Relaxed structures from a DFT study of gaseous GeH2Cl; name: chlorogermyl radical

They can include metastable forms and fragments. An ion may have rearranged or come apart. Learned potentials proposed many of the starting structures.

The neutral form of GeH2Cl (1 Cl, 1 Ge and 2 H atoms, doublet), relaxed in ωB97X-D3(BJ):
4
pbc="F F F"
Ge -0.26 -0.398 -0.086
H -1.208 0.33 0.888
H -0.264 0.232 -1.493
Cl 1.733 -0.164 0.691

The cation of GeH2Cl (1 Cl, 1 Ge and 2 H atoms, charge +1, singlet), relaxed in ωB97X-D3(BJ):
4
pbc="F F F"
Ge -0.149 -0.057 -0.058
H -0.093 -1.126 -1.132
H -1.398 0.553 0.547
Cl 1.639 0.631 0.643

The anion of GeH2Cl (1 Cl, 1 Ge and 2 H atoms, charge -1, singlet), relaxed in ωB97X-D3(BJ):
4
pbc="F F F"
Ge -0.059 0.76 -0.078
H -1.205 0.039 0.784
H -0.383 -0.124 -1.379
Cl 1.647 -0.676 0.673
